Relaxed structures: Fm-3m Au(110) on C2/c LaNbO4(010)

7 cells of Au(110) on 3 of LaNbO4(010), with [1-1-1] along [100]; the film is strained by +3.8% and −0.6% in the plane and −1.8% along its normal. The learned potential PET-MAD placed the film on the substrate, for up to three pairs of terminations. DFT then relaxed up to 6 Å on each side of the interface, with the rest of the substrate held and the rest of the film rigid, and the same atoms of each slab alone.

The interface (Au56La24Nb24O96), relaxed in r2SCAN+rVV10:
200
Lattice="-4.7843 5.5417 0 -10.7935 -5.5417 0 0 0 48" pbc="T T F"
O -10.721 -1.071 7.123
O -5.529 -1.071 7.123
O -12.645 1.091 7.122
O -7.452 1.091 7.122
O -2.26 1.091 7.122
O -5.12 4.471 7.123
La -9.293 -2.765 8.004
La -8.885 2.777 8.004
La -3.693 2.777 8.004
Nb -11.686 0.007 8.232
Nb -6.493 0.007 8.232
Nb -1.3 0.007 8.232
O -10.846 -4.272 9.027
O -12.926 -1.263 9.025
O -7.733 -1.263 9.025
O -2.541 -1.263 9.025
O -10.437 1.27 9.027
O -5.245 1.27 9.027
O -8.33 -4.204 9.836
O -10.25 -1.333 9.837
O -5.057 -1.333 9.837
O -7.922 1.338 9.836
O -2.729 1.338 9.836
O -4.649 4.208 9.837
Nb -14.28 0.003 10.595
Nb -9.087 0.003 10.595
Nb -3.895 0.003 10.595
La -11.886 -2.767 10.923
La -6.694 -2.767 10.923
La -6.285 2.775 10.923
O -10.681 -4.719 11.764
O -13.099 -0.821 11.766
O -7.906 -0.821 11.766
O -2.714 -0.821 11.766
O -10.272 0.822 11.764
O -5.08 0.822 11.764
O -8.114 -3.599 12.805
O -10.468 -1.942 12.805
O -5.276 -1.942 12.805
O -7.706 1.942 12.805
O -2.514 1.942 12.805
O -4.867 3.599 12.805
La -11.683 0 13.671
La -6.491 0 13.671
La -1.298 0 13.671
Nb -9.291 -2.771 13.971
Nb -8.883 2.771 13.971
Nb -3.69 2.771 13.971
O -10.426 -4.08 14.788
O -13.349 -1.461 14.788
O -8.157 -1.461 14.788
O -2.964 -1.461 14.788
O -10.018 1.461 14.788
O -4.825 1.461 14.788
O -10.753 -1.461 15.529
O -5.56 -1.461 15.529
O -12.614 1.461 15.529
O -7.421 1.461 15.529
O -2.229 1.461 15.529
O -5.152 4.08 15.529
Nb -11.887 -2.771 16.346
Nb -6.695 -2.771 16.346
Nb -6.287 2.771 16.346
La -14.28 0 16.647
La -9.087 0 16.647
La -3.894 0 16.647
O -10.711 -3.599 17.513
O -13.064 -1.942 17.513
O -7.872 -1.942 17.513
O -10.302 1.942 17.513
O -5.11 1.942 17.513
O -7.463 3.599 17.513
O -10.507 -0.829 18.538
O -5.314 -0.829 18.538
O -12.86 0.829 18.538
O -7.668 0.829 18.538
O -2.475 0.829 18.538
O -4.906 4.713 18.538
La -9.291 -2.771 19.404
La -8.883 2.771 19.404
La -3.69 2.771 19.404
Nb -11.683 0 19.705
Nb -6.491 0 19.705
Nb -1.298 0 19.705
O -10.957 -4.232 20.522
O -12.818 -1.31 20.522
O -7.625 -1.31 20.522
O -10.549 1.31 20.522
O -5.356 1.31 20.522
O -7.217 4.232 20.522
O -8.361 -4.232 21.263
O -10.222 -1.31 21.263
O -5.029 -1.31 21.263
O -7.952 1.31 21.263
O -2.76 1.31 21.263
O -4.621 4.232 21.263
Nb -14.28 0 22.08
Nb -9.087 0 22.08
Nb -3.894 0 22.08
La -11.887 -2.771 22.38
La -6.695 -2.771 22.38
La -6.287 2.771 22.38
O -10.672 -4.713 23.246
O -13.103 -0.829 23.246
O -7.91 -0.829 23.246
O -2.718 -0.829 23.246
O -10.264 0.829 23.246
O -5.071 0.829 23.246
O -7.722 1.926 24.249
O -8.121 -3.601 24.307
O -10.451 -1.933 24.293
O -5.256 -1.935 24.251
O -2.522 1.942 24.304
O -4.861 3.606 24.304
La -11.691 -0.006 25.147
La -6.486 -0.002 25.126
La -1.295 0.009 25.145
Nb -8.881 2.765 25.431
Nb -9.288 -2.76 25.475
Nb -3.694 2.773 25.477
O -10.481 -4.059 26.247
O -13.303 -1.464 26.25
O -10.12 1.497 26.213
O -7.644 4.037 26.206
O -8.076 -1.48 26.261
O -4.886 1.471 26.25
O -5.378 -1.484 26.947
O -7.6 1.466 26.943
O -10.624 -1.456 27.029
O -7.925 -4.063 27.07
O -2.337 1.48 27.061
O -5.055 4.058 27.062
Nb -6.588 -2.806 27.714
Nb -6.38 2.784 27.716
Nb -11.88 -2.749 27.793
La -14.307 0.02 28.127
La -3.911 0.026 28.146
La -9.039 -0.052 28.16
O -10.86 -3.714 28.937
O -12.867 -1.703 28.936
O -7.447 -1.676 28.915
O -5.525 1.63 28.9
O -10.354 1.782 28.894
O -7.392 3.726 28.882
Au -9.014 2.501 31.028
Au -10.132 -1.382 31.104
Au -12.963 -0.656 31.088
Au -0.293 0.007 31.052
Au -3.029 0.831 31.117
Au -6.022 1.602 31.121
Au -7.257 -2.163 31.154
Au -9.172 -3.857 32.306
Au -5.095 -0.729 32.319
Au -8.144 0.201 32.33
Au -11.047 0.985 32.322
Au -4.071 3.232 32.347
Au -11.982 -3.064 32.417
Au -7.01 3.975 32.362
Au -6.082 1.644 33.845
Au -9.04 2.492 33.845
Au -7.169 -2.228 33.858
Au -10.04 -1.463 33.88
Au -12.956 -0.675 33.864
Au -0.292 0.091 33.867
Au -3.2 0.89 33.895
Au -9.12 -3.854 35.228
Au -12.016 -3.057 35.246
Au -5.173 -0.695 35.236
Au -8.086 0.126 35.231
Au -10.993 0.913 35.225
Au -4.141 3.278 35.23
Au -7.044 4.049 35.23
Au -7.144 -2.267 36.69
Au -10.053 -1.475 36.69
Au -12.962 -0.683 36.69
Au -0.293 0.109 36.69
Au -3.201 0.9 36.69
Au -6.11 1.692 36.69
Au -9.019 2.483 36.69
Au -9.114 -3.852 38.069
Au -12.022 -3.06 38.069
Au -5.171 -0.685 38.069
Au -8.08 0.107 38.069
Au -10.989 0.898 38.069
Au -4.138 3.273 38.069
Au -7.047 4.065 38.069
Au -7.14 -2.271 39.644
Au -10.049 -1.479 39.644
Au -12.958 -0.688 39.644
Au -0.289 0.104 39.644
Au -3.198 0.896 39.644
Au -6.107 1.687 39.644
Au -9.016 2.479 39.644
Au -9.11 -3.855 40.852
Au -12.018 -3.063 40.852
Au -5.167 -0.688 40.852
Au -8.076 0.104 40.852
Au -10.985 0.895 40.852
Au -4.134 3.27 40.852
Au -7.043 4.062 40.852

The strained slab of Fm-3m Au(110) alone (Au56), relaxed in r2SCAN+rVV10:
56
Lattice="-4.7843 5.5417 0 -10.7935 -5.5417 0 0 0 23.04" pbc="T T F"
Au -7.14 -2.262 6.631
Au -10.049 -1.47 6.631
Au -12.957 -0.678 6.631
Au -0.288 0.113 6.631
Au -3.197 0.905 6.631
Au -6.106 1.697 6.631
Au -9.015 2.488 6.631
Au -9.111 -3.845 7.854
Au -12.02 -3.053 7.854
Au -5.169 -0.678 7.854
Au -8.078 0.113 7.854
Au -10.987 0.905 7.854
Au -4.136 3.28 7.854
Au -7.045 4.072 7.854
Au -7.143 -2.261 9.421
Au -10.052 -1.469 9.421
Au -12.96 -0.677 9.421
Au -0.291 0.114 9.421
Au -3.2 0.906 9.421
Au -6.109 1.698 9.421
Au -9.018 2.489 9.421
Au -9.114 -3.844 10.769
Au -12.023 -3.052 10.769
Au -5.172 -0.677 10.769
Au -8.081 0.115 10.769
Au -10.99 0.906 10.769
Au -4.139 3.281 10.769
Au -7.048 4.073 10.769
Au -7.144 -2.26 12.25
Au -10.053 -1.468 12.25
Au -12.962 -0.677 12.25
Au -0.293 0.115 12.25
Au -3.202 0.907 12.25
Au -6.111 1.699 12.25
Au -9.019 2.49 12.25
Au -9.114 -3.845 13.629
Au -12.023 -3.053 13.629
Au -5.171 -0.678 13.629
Au -8.08 0.113 13.629
Au -10.989 0.905 13.629
Au -4.138 3.28 13.629
Au -7.047 4.072 13.629
Au -7.14 -2.264 15.204
Au -10.049 -1.473 15.204
Au -12.958 -0.681 15.204
Au -0.289 0.111 15.204
Au -3.198 0.902 15.204
Au -6.107 1.694 15.204
Au -9.016 2.486 15.204
Au -9.11 -3.848 16.411
Au -12.019 -3.056 16.411
Au -5.167 -0.681 16.411
Au -8.076 0.11 16.411
Au -10.985 0.902 16.411
Au -4.134 3.277 16.411
Au -7.043 4.069 16.411
